Relaxed structures from a DFT study of an O vacancy in amorphous Ga-Zn oxide (Ga:Zn = 1:2)

They can include metastable forms and reference structures, such as a clean host or a free molecule. Learned potentials proposed many of the starting structures, and made any amorphous part.

A periodic cell (Ga24O83Zn48, charge +2), relaxed in r2SCAN:
155
Lattice="12.5613 0 0 0 12.5613 0 0 0 12.5613" pbc="T T T"
O 4.787 2.708 0.099
Zn 0.481 4.018 0.07
Zn 10.814 8.979 0.08
Ga 9.269 6.082 0.229
Ga 6.981 10.922 0.338
O 5.448 11.934 0.344
Zn 6.526 3.572 0.43
O 2.288 12.115 0.444
O 6.53 9.146 0.569
O 7.613 1.758 0.654
O 2.932 9.404 0.68
O 11.431 10.861 0.772
O 0.533 7.807 1.008
O 10.323 7.286 1.103
O 9.211 4.489 1.189
Zn 4.719 8.961 1.246
Zn 3.331 2.64 1.387
O 8.322 11.546 1.414
Zn 0.731 11.618 1.581
Zn 3.946 11.877 1.561
Zn 10.895 3.63 1.683
O 12.366 5 1.737
Ga 10.066 11.367 1.943
Ga 11.892 6.799 1.992
O 4.436 7.271 2.048
O 6.587 4.497 2.103
Zn 1.737 8.89 2.128
Ga 7.999 0.856 2.243
Zn 5.514 5.901 2.331
O 9.96 0.64 2.408
O 0.384 0.798 2.499
O 3.596 0.964 2.65
O 4.472 10.368 2.713
Ga 8.262 4.244 2.772
O 2.196 3.146 2.974
O 6.553 0.09 3.133
O 1.3 10.701 3.19
Ga 11.383 1.202 3.437
Ga 1.917 1.313 3.415
O 8.083 2.495 3.368
Zn 0.499 4.199 3.381
O 11.391 3.051 3.53
O 10.458 10.474 3.493
O 11.992 7.282 3.729
Ga 5.892 11.026 3.721
Zn 3.804 7.353 3.838
O 2.077 8.133 3.881
Zn 4.982 0.929 4.035
O 9.312 5.037 4.047
O 4.503 5.445 4.198
O 7.098 9.763 4.191
Zn 3.012 10.44 4.252
Zn 12.23 11.064 4.282
Zn 3.076 4.186 4.375
O 1.383 5.157 4.749
Zn 8.931 10.346 4.675
Zn 8.806 6.622 4.906
O 6.867 6.82 4.867
Ga 0.971 6.956 4.882
O 4.6 11.684 4.936
O 11.421 0.288 5.032
Ga 7.514 2.609 5.147
Zn 10.312 3.678 5.099
Zn 11.305 8.511 5.118
O 1.725 0.97 5.175
O 4.617 8.488 5.245
O 5.913 1.825 5.383
Ga 6.431 8.534 5.355
O 9.384 8.493 5.466
Ga 5.72 5.52 5.565
O 7.012 4.27 5.913
O 12.309 9.985 5.854
O 9.107 2.377 6.003
O 8.398 11.665 5.953
Zn 9.664 0.478 6.142
O 3.347 3.443 6.198
O 12.119 7.059 6.289
O 2.212 7.163 6.42
O 2.749 10.229 6.359
Ga 2.48 1.841 6.583
Zn 12.449 0.668 6.697
Ga 3.456 8.487 6.669
O 11.205 4.151 6.785
Zn 4.246 11.607 6.83
Zn 5.063 2.501 6.905
Zn 2.809 5.3 6.88
O 9.134 6.348 6.989
O 7.033 8.709 7.116
Ga 1.015 10.317 7.113
O 4.777 5.733 7.178
Ga 10.963 5.924 7.171
Ga 8.817 8.233 7.234
O 3.842 0.903 7.423
Zn 7.29 11.36 7.442
Zn 7.885 4.865 7.511
O 10.742 1.035 7.716
O 1.051 2.033 7.703
O 0.739 11.926 7.907
Zn 0.322 3.77 8.034
Zn 0.736 7.15 7.97
Zn 10.143 2.869 8.129
O 1.497 5.278 8.311
O 4.194 8.381 8.308
O 5.573 11.477 8.305
O 5.722 3.21 8.499
O 1.073 9.029 8.473
Zn 5.998 7.775 8.598
Ga 5.157 4.908 8.827
O 11.508 6.433 8.848
O 9.443 8.739 8.831
O 8.626 3.853 8.935
O 8.612 11.539 8.867
O 6.791 5.881 9.105
Zn 10.426 12.392 9.095
Zn 1.449 0.654 9.184
Zn 4.647 0.568 9.273
O 11.602 3.374 9.452
Zn 2.909 8.932 9.633
Zn 7.174 2.683 9.666
Zn 12.412 9.629 9.846
Zn 10.318 7.51 10.045
Zn 5.643 10.42 10.039
O 3.899 4.712 10.131
Zn 2.224 5.653 10.114
Ga 8.995 10.122 10.09
O 3.061 1.261 10.239
O 6.507 8.686 10.181
O 10.824 10.851 10.193
O 6.258 1.098 10.318
Zn 11.542 5.063 10.307
Zn 7.966 0.171 10.351
Ga 8.022 5.238 10.434
O 3.747 10.503 10.464
O 9.551 1.254 10.629
O 2.206 7.505 10.692
O 0.235 0.68 10.828
Zn 11.425 2.007 10.784
Zn 3.61 3.033 11.033
O 9.784 5.761 10.974
O 11.8 8.207 11.113
O 7.467 11.011 11.108
O 0.93 10.426 11.231
O 7.554 3.711 11.357
O 0.568 5.51 11.384
O 9.119 8.858 11.524
Zn 12.011 11.638 11.584
Ga 7.328 8.239 11.737
Ga 0.768 7.386 11.789
Zn 1.852 1.066 11.876
Ga 2.603 10.571 11.89
Zn 9.116 2.525 12.122
O 7.575 6.431 12.057
Zn 5.877 1.095 12.259
O 2.044 2.916 12.455
O 11.163 3.006 12.451

A periodic cell (Ga24O83Zn48, charge +2), relaxed in HSE06:
155
Lattice="12.5613 0 0 0 12.5613 0 0 0 12.5613" pbc="T T T"
O 4.795 2.709 0.102
Zn 0.491 4.023 0.073
Zn 10.812 8.977 0.076
Ga 9.269 6.09 0.224
Ga 6.988 10.918 0.344
O 5.464 11.936 0.35
Zn 6.529 3.574 0.43
O 2.288 12.114 0.434
O 6.538 9.146 0.572
O 7.62 1.757 0.655
O 2.942 9.425 0.695
O 11.422 10.87 0.773
O 0.534 7.796 1.006
O 10.327 7.285 1.1
O 9.22 4.507 1.193
Zn 4.726 8.951 1.259
Zn 3.334 2.632 1.386
O 8.329 11.55 1.411
Zn 0.742 11.623 1.586
Zn 3.95 11.87 1.551
Zn 10.898 3.649 1.682
O 12.371 5.006 1.738
Ga 10.067 11.376 1.946
Ga 11.893 6.801 1.993
O 6.604 4.521 2.085
O 4.425 7.265 2.05
Zn 1.743 8.876 2.126
Ga 8.001 0.857 2.241
O 9.96 0.643 2.415
Zn 5.508 5.9 2.36
O 0.389 0.797 2.509
O 3.595 0.961 2.643
O 4.482 10.374 2.719
Ga 8.264 4.247 2.763
O 2.203 3.142 2.976
O 6.569 0.079 3.14
O 1.303 10.701 3.191
Ga 11.387 1.206 3.434
Ga 1.923 1.314 3.412
O 8.07 2.503 3.357
Zn 0.505 4.19 3.371
O 11.394 3.049 3.527
O 10.451 10.489 3.495
O 11.985 7.276 3.729
Ga 5.897 11.023 3.725
Zn 3.795 7.351 3.84
O 2.065 8.11 3.875
Zn 4.995 0.918 4.025
O 9.298 5.033 4.048
O 4.503 5.437 4.205
O 7.09 9.76 4.21
Zn 3.015 10.464 4.25
Zn 12.227 11.062 4.286
Zn 3.066 4.188 4.382
O 1.376 5.154 4.742
Zn 8.926 10.342 4.686
Zn 8.79 6.621 4.901
O 6.854 6.813 4.851
Ga 0.964 6.944 4.874
O 4.61 11.684 4.938
O 11.431 0.299 5.027
Ga 7.508 2.625 5.134
Zn 10.309 3.677 5.094
Zn 11.305 8.505 5.124
O 1.748 0.975 5.167
O 4.614 8.474 5.25
O 5.898 1.867 5.355
Ga 6.424 8.52 5.354
O 9.385 8.49 5.474
Ga 5.716 5.518 5.57
O 7.006 4.274 5.923
O 12.316 9.98 5.852
O 9.098 2.376 5.979
O 8.404 11.671 5.96
Zn 9.669 0.49 6.125
O 3.333 3.45 6.204
O 12.116 7.047 6.282
O 2.209 7.161 6.412
O 2.752 10.226 6.358
Ga 2.479 1.844 6.58
Zn 12.443 0.669 6.706
Ga 3.447 8.485 6.663
O 11.199 4.154 6.787
Zn 4.239 11.618 6.83
Zn 5.055 2.519 6.889
Zn 2.812 5.308 6.896
O 9.137 6.345 6.982
O 7.028 8.662 7.11
Ga 1.018 10.317 7.109
O 4.783 5.717 7.187
Ga 10.96 5.922 7.168
Ga 8.812 8.221 7.232
O 3.845 0.916 7.415
Zn 7.889 4.868 7.517
Zn 7.298 11.393 7.452
O 10.734 1.036 7.714
O 1.052 2.037 7.693
O 0.759 11.928 7.893
Zn 0.324 3.773 8.033
Zn 0.73 7.152 7.954
Zn 10.155 2.874 8.137
O 1.496 5.285 8.319
O 4.183 8.367 8.3
O 5.572 11.486 8.302
O 5.709 3.197 8.504
O 1.07 9.031 8.466
Zn 5.99 7.772 8.604
Ga 5.161 4.896 8.835
O 11.5 6.437 8.839
O 9.427 8.733 8.828
O 8.627 3.848 8.934
O 8.606 11.537 8.882
O 6.788 5.866 9.117
Zn 10.404 12.402 9.101
Zn 1.445 0.665 9.178
Zn 4.658 0.599 9.262
O 11.611 3.378 9.457
Zn 2.913 8.919 9.634
Zn 7.169 2.693 9.667
Zn 12.423 9.622 9.854
Zn 10.314 7.513 10.043
Zn 5.632 10.418 10.034
O 3.901 4.712 10.134
Zn 2.232 5.66 10.119
Ga 9.005 10.118 10.087
O 3.063 1.271 10.231
O 6.48 8.679 10.192
O 10.825 10.845 10.181
O 6.273 1.098 10.321
Zn 11.54 5.073 10.3
Zn 7.969 0.156 10.377
Ga 8.021 5.238 10.44
O 3.737 10.489 10.473
O 9.561 1.241 10.633
O 2.202 7.505 10.705
O 0.232 0.678 10.822
Zn 11.432 2.017 10.796
Zn 3.609 3.038 11.047
O 9.778 5.763 10.971
O 11.799 8.2 11.113
O 7.476 10.993 11.117
O 0.924 10.418 11.245
O 7.563 3.712 11.358
O 0.566 5.508 11.384
O 9.117 8.853 11.515
Zn 12.003 11.632 11.574
Ga 7.325 8.245 11.734
Ga 0.762 7.377 11.791
Zn 1.854 1.062 11.86
Ga 2.596 10.564 11.894
Zn 9.12 2.517 12.118
O 7.582 6.44 12.051
Zn 5.882 1.097 12.261
O 2.047 2.908 12.46
O 11.168 3.005 12.459

A periodic cell (Ga24O83Zn48, charge +2), relaxed in r2SCAN:
155
Lattice="12.5613 0 0 0 12.5613 0 0 0 12.5613" pbc="T T T"
O 4.656 2.737 0.129
Zn 10.812 8.892 0.132
Ga 7.079 11.046 0.209
O 5.458 11.906 0.265
O 2.231 12.192 0.35
Zn 6.356 3.65 0.522
O 6.571 9.324 0.595
O 7.496 1.816 0.734
O 3.077 9.679 0.805
O 11.398 10.784 0.791
O 0.663 7.622 0.914
Ga 8.915 6.299 0.959
O 10.468 7.237 1.1
Zn 3.165 2.645 1.327
O 9.102 4.441 1.264
O 8.358 11.674 1.33
Zn 4.827 9.116 1.409
Zn 3.948 11.787 1.511
Zn 0.792 11.609 1.56
Zn 10.781 3.618 1.72
O 12.358 4.886 1.752
Ga 10.05 11.375 1.932
Ga 12 6.7 1.964
O 4.641 7.36 2.019
Zn 1.746 8.799 1.959
Ga 8.033 0.895 2.25
O 6.342 4.449 2.227
Zn 6.145 6.358 2.185
O 10.005 0.641 2.44
O 3.714 0.955 2.521
O 8.017 6.64 2.539
O 0.486 0.717 2.622
Ga 8.078 4.303 2.847
O 2.195 3.034 3.045
O 4.378 10.569 3.042
O 1.147 10.502 3.074
O 6.605 0.035 3.162
Ga 2.083 1.182 3.425
O 7.987 2.475 3.386
Zn 0.496 4.11 3.407
Ga 11.434 1.178 3.458
O 10.382 10.444 3.458
O 11.39 3.013 3.569
Zn 5.194 1.242 3.696
O 12.089 7.274 3.679
Zn 3.912 7.2 3.751
O 2.171 8.036 3.753
Ga 5.951 11.049 3.929
O 7.113 9.643 4.117
Zn 2.789 9.958 4.118
Zn 12.148 10.935 4.212
Zn 3.15 4.181 4.276
O 9.091 4.862 4.302
O 4.499 5.461 4.366
Zn 8.661 6.76 4.402
O 1.444 5.121 4.71
Zn 8.92 10.221 4.684
Ga 1.01 6.909 4.845
O 11.506 0.215 5.028
O 2.408 0.642 5.136
Zn 10.272 3.604 5.149
Zn 11.266 8.357 5.126
Ga 7.537 2.57 5.181
O 4.563 8.445 5.201
O 5.879 1.765 5.345
O 6.891 6.848 5.268
O 9.36 8.377 5.435
Ga 6.363 8.598 5.432
Ga 5.704 5.553 5.706
O 5.462 11.272 5.699
O 12.203 9.911 5.823
O 9.116 2.176 5.98
O 3.431 3.432 6.137
O 6.832 4.123 6.123
Zn 9.65 0.312 6.213
O 12.116 6.943 6.243
O 2.597 10.196 6.172
O 8.576 11.357 6.197
Zn 3.767 11.824 6.271
O 2.19 7.185 6.403
Ga 2.622 1.857 6.516
Zn 12.397 0.73 6.646
Ga 3.447 8.506 6.643
Zn 5.26 2.857 6.767
O 11.142 4.094 6.822
Zn 2.8 5.286 6.818
Ga 0.908 10.249 7.057
Zn 6.878 11.284 7.054
Ga 10.911 5.883 7.178
Ga 8.752 8.232 7.217
O 6.991 8.845 7.191
O 4.716 5.701 7.318
O 9.127 6.396 7.258
O 1.057 2.01 7.446
O 3.586 0.655 7.598
Zn 7.92 4.941 7.581
O 10.742 0.884 7.765
Zn 0.72 7.075 7.942
O 0.635 11.877 7.933
Zn 0.237 3.696 8.015
Zn 10.054 2.696 8.16
O 1.482 5.161 8.219
O 4.229 8.529 8.264
O 1.058 9.001 8.416
O 5.44 3.063 8.62
Zn 5.987 7.769 8.651
O 8.517 3.626 8.762
O 11.569 6.399 8.829
O 9.378 8.837 8.841
O 6.247 11.866 8.752
Zn 1.864 0.551 8.863
Ga 5.077 4.849 8.956
Zn 11.471 12.307 9.07
Zn 4.811 0.837 9.191
O 6.683 5.865 9.245
O 11.563 3.253 9.453
Zn 2.904 8.839 9.634
Zn 7.14 2.766 9.721
Zn 10.255 7.436 9.938
Zn 12.481 9.488 9.883
Zn 5.598 10.457 9.923
Zn 7.76 0.239 10.118
Zn 2.079 5.505 10.056
O 10.857 10.816 10.118
O 3.014 1.266 10.216
O 3.81 4.719 10.249
Zn 11.285 4.957 10.261
O 6.408 8.718 10.265
Ga 9.158 10.046 10.257
O 3.706 10.451 10.401
O 6.171 1.291 10.506
O 9.235 1.395 10.605
O 2.068 7.409 10.555
O 12.526 0.545 10.701
Ga 7.856 5.444 10.713
Zn 11.131 1.918 10.801
O 9.626 5.816 10.785
O 7.785 11.089 10.985
Zn 3.536 3.004 11.061
O 11.716 8.164 11.09
O 0.419 5.388 11.29
O 0.924 10.336 11.29
O 7.369 3.837 11.422
Zn 1.642 1.047 11.67
Ga 0.647 7.223 11.679
O 9.097 8.843 11.663
Zn 11.985 11.523 11.674
Ga 7.282 8.317 11.803
Ga 2.622 10.627 11.851
Zn 8.914 2.63 12.147
O 7.488 6.543 12.276
Zn 5.792 1.16 12.385
O 1.877 2.832 12.413
O 11.042 2.933 12.481
Zn 0.296 3.915 12.558

A periodic cell (Ga24O83Zn48, charge +2), relaxed in HSE06:
155
Lattice="12.5613 0 0 0 12.5613 0 0 0 12.5613" pbc="T T T"
O 11.207 3.06 0.023
O 4.671 2.653 0.057
Zn 0.416 4.002 0.096
Zn 10.787 8.897 0.133
Ga 7.03 11.014 0.169
O 5.428 11.895 0.252
O 2.208 12.165 0.357
Zn 6.353 3.568 0.46
O 6.531 9.303 0.549
O 7.513 1.768 0.616
O 3.04 9.668 0.83
O 11.349 10.811 0.793
Ga 8.89 6.286 0.938
O 0.593 7.723 0.941
O 10.419 7.249 1.137
O 9.107 4.409 1.22
O 8.339 11.665 1.243
Zn 3.209 2.622 1.298
Zn 4.79 9.088 1.385
Zn 3.913 11.782 1.52
Zn 0.733 11.629 1.568
Zn 10.835 3.708 1.797
O 12.392 4.977 1.832
Ga 10.001 11.384 1.937
Ga 11.975 6.77 2.001
O 4.612 7.338 1.997
Zn 1.711 8.847 2.029
O 6.321 4.396 2.14
Zn 6.071 6.277 2.14
Ga 7.985 0.898 2.182
O 9.931 0.647 2.43
O 0.379 0.777 2.503
O 7.969 6.526 2.523
O 3.621 0.931 2.593
Ga 8.045 4.307 2.813
O 2.2 3.11 2.953
O 4.388 10.544 3.024
O 6.59 0.004 3.113
O 1.16 10.572 3.107
O 7.899 2.476 3.32
Ga 11.371 1.188 3.437
Ga 1.938 1.278 3.36
Zn 0.507 4.147 3.466
O 10.357 10.472 3.464
O 11.408 3.024 3.604
Zn 5.16 1.158 3.708
Zn 3.909 7.224 3.744
O 12.111 7.334 3.71
O 2.187 8.096 3.804
Ga 5.976 10.997 3.88
O 7.158 9.601 4.083
Zn 3.177 4.197 4.232
Zn 2.805 10.043 4.188
Zn 12.128 10.97 4.232
O 9.102 4.833 4.254
O 4.545 5.467 4.301
Zn 8.646 6.727 4.389
O 1.491 5.162 4.74
Zn 8.931 10.214 4.73
Ga 1.028 6.947 4.863
O 11.44 0.22 4.998
O 1.802 0.895 5.106
Ga 7.494 2.523 5.126
Zn 10.242 3.576 5.181
O 4.596 8.381 5.229
Zn 11.288 8.38 5.185
O 5.857 1.711 5.341
O 6.916 6.834 5.311
O 9.378 8.348 5.443
Ga 6.387 8.595 5.42
O 5.548 11.149 5.647
Ga 5.7 5.542 5.684
O 12.304 9.909 5.814
O 9.075 2.133 5.89
O 3.428 3.418 6.073
O 6.804 4.086 6.078
Zn 9.685 0.32 6.239
O 12.116 6.928 6.255
O 2.707 10.214 6.272
O 8.644 11.319 6.296
Ga 2.561 1.865 6.436
O 2.185 7.203 6.424
Zn 12.491 0.76 6.546
Ga 3.475 8.474 6.654
Zn 5.218 2.809 6.758
O 11.146 4.085 6.841
Zn 2.768 5.268 6.789
Zn 4.159 11.564 6.868
Ga 0.978 10.279 7.07
Zn 6.93 11.17 7.057
Ga 10.923 5.865 7.198
Ga 8.759 8.187 7.212
O 7.012 8.827 7.186
O 4.701 5.661 7.285
O 9.136 6.359 7.268
O 3.578 0.735 7.493
O 1.089 2.047 7.531
Zn 7.953 4.86 7.501
O 10.814 0.927 7.744
Zn 0.713 7.088 7.939
O 0.681 11.904 7.912
Zn 0.269 3.721 8.044
O 1.501 5.199 8.243
Zn 10.146 2.694 8.28
O 4.229 8.492 8.293
O 1.032 9.021 8.435
O 5.569 11.573 8.394
O 5.437 3.038 8.621
Zn 6.002 7.729 8.638
O 8.528 3.568 8.71
Zn 1.911 0.64 8.81
O 11.573 6.402 8.839
O 9.378 8.817 8.831
Ga 5.073 4.828 8.924
Zn 11.57 12.354 9.041
Zn 4.831 0.779 9.181
O 6.671 5.848 9.217
O 11.634 3.306 9.514
Zn 2.829 8.831 9.601
Zn 7.141 2.728 9.664
Zn 5.407 10.313 9.827
Zn 10.241 7.417 9.932
Zn 12.431 9.505 9.89
Zn 2.096 5.559 10.082
O 10.825 10.872 10.079
O 3.096 1.245 10.206
O 3.818 4.733 10.227
O 6.425 8.725 10.233
Ga 9.15 10.049 10.215
Zn 11.339 5.006 10.321
O 6.374 1.098 10.364
O 3.575 10.425 10.42
O 2.074 7.436 10.621
Zn 8.163 0.394 10.729
O 0.028 0.534 10.714
Ga 7.837 5.436 10.672
O 9.485 1.628 10.798
O 9.607 5.793 10.776
O 7.779 11.13 10.911
Zn 11.38 2.029 10.96
Zn 3.524 3.026 11.024
O 11.681 8.157 11.09
O 7.349 3.829 11.361
O 0.451 5.445 11.353
O 0.835 10.285 11.362
O 9.07 8.883 11.649
Zn 1.722 1.022 11.662
Ga 0.639 7.283 11.716
Zn 11.937 11.534 11.663
Ga 7.277 8.311 11.774
Ga 2.537 10.578 11.887
Zn 5.778 1.103 12.229
Zn 9.01 2.872 12.246
O 7.492 6.542 12.24
O 1.927 2.836 12.378

A periodic cell (Ga24O83Zn48, charge +2), relaxed in r2SCAN:
155
Lattice="12.5613 0 0 0 12.5613 0 0 0 12.5613" pbc="T T T"
O 11.095 3.121 0.026
Zn 0.378 3.993 0.127
O 5.472 12.064 0.098
O 2.174 12.137 0.335
O 6.521 9.177 0.584
O 7.557 1.877 0.792
O 2.987 9.646 0.921
O 0.559 7.773 1.005
Ga 6.586 10.944 1.004
O 11.498 11.328 0.991
Zn 3.287 2.646 1.235
O 8.88 4.353 1.199
Ga 8.57 6.218 1.225
O 10.211 7.055 1.177
Zn 4.7 8.835 1.258
Zn 3.917 11.915 1.336
O 8.25 11.625 1.39
O 5.889 4.521 1.453
Zn 0.706 11.827 1.643
Ga 7.31 3.486 1.772
Zn 10.667 3.781 1.797
O 12.26 5.008 1.797
Ga 11.88 6.827 1.974
Ga 10.004 11.406 1.994
O 4.465 7.213 2.11
Zn 1.599 8.96 2.164
Ga 7.986 0.821 2.342
O 5.161 10.585 2.27
O 3.593 0.937 2.547
O 0.39 1.007 2.51
O 9.862 0.677 2.57
Zn 5.876 6.09 2.578
O 7.761 6.46 2.821
O 2.3 3.239 2.885
O 1.18 10.758 3.209
O 7.703 2.577 3.289
O 6.64 0.063 3.372
Ga 1.963 1.431 3.351
Zn 0.508 4.21 3.367
Ga 11.368 1.264 3.45
O 10.342 10.489 3.538
O 11.346 3.117 3.571
O 12.119 7.453 3.654
Zn 3.876 7.428 3.873
Ga 5.896 10.996 3.885
Zn 4.903 0.887 3.974
O 2.177 8.331 3.977
Zn 3.223 4.362 4.198
O 4.718 5.561 4.305
Zn 12.092 11.06 4.302
O 7.073 9.753 4.436
Zn 2.642 10.394 4.445
Zn 8.685 6.583 4.489
O 1.521 5.274 4.564
Ga 1.032 7.025 4.848
Zn 8.944 10.287 4.827
O 4.355 11.528 4.787
O 11.463 0.31 5.035
O 1.808 1.069 5.107
Ga 7.383 2.481 5.089
Zn 11.271 8.421 5.147
Zn 10.361 3.404 5.256
O 9.676 5.223 5.409
O 9.361 8.347 5.408
O 4.664 8.475 5.37
O 5.783 1.656 5.453
O 7.036 6.806 5.609
Ga 6.456 8.537 5.631
O 9.024 2.083 5.728
Ga 5.754 5.524 5.812
O 12.29 9.93 5.842
O 3.474 3.563 6.063
O 6.837 4.046 6.054
O 12.183 6.961 6.2
Zn 9.679 0.353 6.304
O 8.583 11.399 6.333
Ga 2.573 2.012 6.452
O 2.267 7.127 6.466
O 2.67 10.222 6.464
Zn 12.499 0.894 6.583
Ga 3.453 8.506 6.747
Zn 4.189 11.683 6.729
Ga 10.961 5.68 6.832
Zn 5.201 2.767 6.859
O 11.409 3.845 6.884
Zn 2.913 5.286 6.935
Zn 8.355 4.774 7.096
Ga 8.852 8.15 7.178
Ga 0.915 10.257 7.16
O 3.676 0.878 7.449
O 4.806 5.743 7.413
O 7.126 8.892 7.356
O 1.149 2.084 7.613
O 9.284 6.423 7.672
Zn 7.289 11.06 7.667
O 10.83 0.949 7.787
Zn 0.777 6.965 7.92
O 0.702 11.929 7.918
Zn 0.388 3.799 8.228
O 5.462 11.534 8.214
Zn 10.318 2.75 8.386
O 4.247 8.543 8.374
O 1.82 5.121 8.496
O 1.035 8.915 8.459
O 9.872 8.865 8.531
O 8.638 3.621 8.585
O 11.795 5.969 8.591
O 5.442 3.125 8.689
Zn 6.029 7.759 8.713
Zn 1.981 0.588 8.752
Ga 5.232 4.915 9.042
Zn 11.651 12.413 9.09
Zn 4.879 0.766 9.175
Zn 10.427 7.149 9.279
O 6.7 6.016 9.394
Zn 7.256 2.78 9.536
O 8.095 11.215 9.452
Zn 2.768 8.82 9.629
O 11.749 3.25 9.692
Zn 5.162 10.311 9.709
Zn 12.395 9.438 9.872
Ga 9.377 10.027 9.863
O 11.021 10.854 10.062
O 6.494 1.124 10.24
O 3.112 1.186 10.162
Zn 8.282 0.294 10.252
Zn 2.299 5.591 10.324
O 6.285 8.876 10.254
Zn 11.524 5.016 10.399
O 3.386 10.509 10.399
O 4.158 4.775 10.589
Ga 7.986 5.548 10.674
O 9.769 5.95 10.742
O 0.034 0.444 10.796
O 9.465 1.575 10.807
O 2.303 7.457 10.842
O 11.754 7.853 10.802
Zn 3.422 2.94 10.902
Zn 11.392 1.926 11.089
O 7.336 3.924 11.258
O 9.007 9.063 11.392
O 0.588 5.494 11.456
O 0.762 9.965 11.505
Zn 1.709 0.992 11.647
Ga 7.277 8.462 11.688
Zn 11.94 11.363 11.745
Ga 0.737 7.417 11.778
Zn 10.241 7.685 11.945
Ga 2.438 10.485 11.95
Zn 8.986 2.887 12.129
Zn 5.541 4.327 12.12
Zn 6.021 1.251 12.156
O 7.597 6.667 12.219
O 1.898 2.827 12.343
O 4.644 2.595 12.436

A periodic cell (Ga24O83Zn48, charge +2), relaxed in HSE06:
155
Lattice="12.5613 0 0 0 12.5613 0 0 0 12.5613" pbc="T T T"
O 11.098 3.119 0.028
Zn 0.379 3.985 0.125
O 5.479 12.075 0.113
O 2.172 12.131 0.335
O 6.522 9.198 0.573
O 7.565 1.883 0.795
O 2.99 9.648 0.926
O 0.562 7.76 1.005
Ga 6.587 10.955 1.013
O 11.489 11.348 0.985
Zn 3.281 2.635 1.24
O 8.883 4.362 1.212
Ga 8.573 6.224 1.235
O 10.215 7.053 1.181
Zn 4.706 8.839 1.253
Zn 3.919 11.919 1.335
O 5.908 4.526 1.447
O 8.251 11.631 1.391
Zn 0.7 11.827 1.647
Ga 7.319 3.489 1.769
Zn 10.675 3.79 1.793
O 12.263 5.013 1.797
Ga 11.882 6.829 1.977
Ga 10.003 11.416 1.992
O 4.475 7.227 2.12
Zn 1.605 8.952 2.163
Ga 7.986 0.824 2.343
O 5.168 10.587 2.27
O 3.591 0.94 2.55
O 0.393 1.003 2.521
O 9.859 0.681 2.574
Zn 5.873 6.087 2.574
O 7.761 6.467 2.822
O 2.3 3.233 2.894
O 1.176 10.752 3.208
O 7.678 2.57 3.283
O 6.644 0.052 3.367
Ga 11.369 1.265 3.447
Ga 1.966 1.427 3.353
Zn 0.515 4.208 3.357
O 10.332 10.502 3.534
O 11.351 3.113 3.567
O 12.121 7.454 3.653
Zn 3.876 7.423 3.88
Ga 5.897 10.991 3.883
Zn 4.912 0.871 3.976
O 2.177 8.324 3.978
Zn 3.217 4.363 4.208
O 4.716 5.559 4.309
Zn 12.086 11.056 4.304
O 7.063 9.75 4.445
Zn 8.678 6.593 4.494
Zn 2.632 10.385 4.451
O 1.522 5.281 4.551
Ga 1.032 7.022 4.843
Zn 8.936 10.286 4.828
O 4.363 11.518 4.788
O 11.472 0.316 5.027
O 1.829 1.066 5.103
Ga 7.379 2.482 5.083
Zn 10.363 3.415 5.245
Zn 11.275 8.419 5.152
O 9.675 5.229 5.405
O 9.364 8.353 5.415
O 4.663 8.464 5.383
O 5.784 1.663 5.451
O 7.03 6.811 5.613
Ga 6.451 8.537 5.637
O 9.024 2.091 5.703
Ga 5.753 5.531 5.808
O 12.297 9.93 5.844
O 6.83 4.051 6.036
O 3.466 3.563 6.068
O 12.183 6.953 6.19
Zn 9.678 0.365 6.296
O 8.571 11.418 6.321
Ga 2.577 2.009 6.447
O 2.266 7.126 6.463
O 2.67 10.214 6.467
Zn 12.498 0.881 6.588
Zn 4.191 11.685 6.729
Zn 5.206 2.795 6.844
Ga 10.957 5.683 6.828
Ga 3.448 8.501 6.75
O 11.406 3.855 6.876
Zn 2.916 5.291 6.95
Zn 8.361 4.76 7.082
Ga 8.846 8.144 7.175
Ga 0.918 10.253 7.163
O 3.671 0.877 7.447
O 4.812 5.723 7.413
O 7.126 8.885 7.355
O 1.152 2.085 7.599
O 9.279 6.42 7.659
Zn 7.301 11.06 7.675
O 10.833 0.937 7.784
Zn 0.77 6.969 7.908
O 0.71 11.924 7.915
Zn 0.383 3.795 8.218
O 5.463 11.533 8.217
Zn 10.326 2.746 8.373
O 4.237 8.524 8.377
O 8.634 3.589 8.548
O 1.807 5.127 8.495
O 1.034 8.918 8.461
O 9.855 8.855 8.534
O 11.784 5.982 8.582
Zn 1.988 0.601 8.737
O 5.454 3.126 8.681
Zn 6.027 7.767 8.727
Ga 5.236 4.908 9.046
Zn 11.662 12.398 9.084
Zn 4.883 0.774 9.169
Zn 10.409 7.143 9.273
O 6.686 6.019 9.416
O 8.118 11.217 9.449
Zn 7.258 2.792 9.543
Zn 2.766 8.814 9.636
O 11.743 3.26 9.684
Zn 5.156 10.312 9.713
Zn 12.404 9.418 9.894
Ga 9.386 10.025 9.86
O 11.029 10.84 10.054
O 6.493 1.131 10.245
O 3.111 1.185 10.159
Zn 8.265 0.293 10.264
Zn 2.305 5.594 10.319
O 6.291 8.885 10.258
Zn 11.527 5.029 10.383
O 3.389 10.488 10.42
O 4.153 4.764 10.58
Ga 7.974 5.566 10.693
O 9.756 5.956 10.735
O 0.023 0.453 10.794
O 9.458 1.571 10.808
O 11.76 7.834 10.816
Zn 3.422 2.928 10.922
O 2.295 7.452 10.851
Zn 11.379 1.936 11.076
O 7.341 3.937 11.261
O 9.012 9.067 11.389
O 0.592 5.478 11.453
O 0.759 9.979 11.513
Zn 1.707 0.978 11.639
Ga 7.284 8.478 11.691
Zn 11.936 11.369 11.738
Ga 0.736 7.386 11.787
Zn 10.237 7.686 11.947
Ga 2.433 10.478 11.96
Zn 8.992 2.88 12.134
Zn 5.539 4.33 12.122
Zn 6.02 1.259 12.161
O 7.61 6.687 12.229
O 1.899 2.812 12.35
O 4.648 2.604 12.448
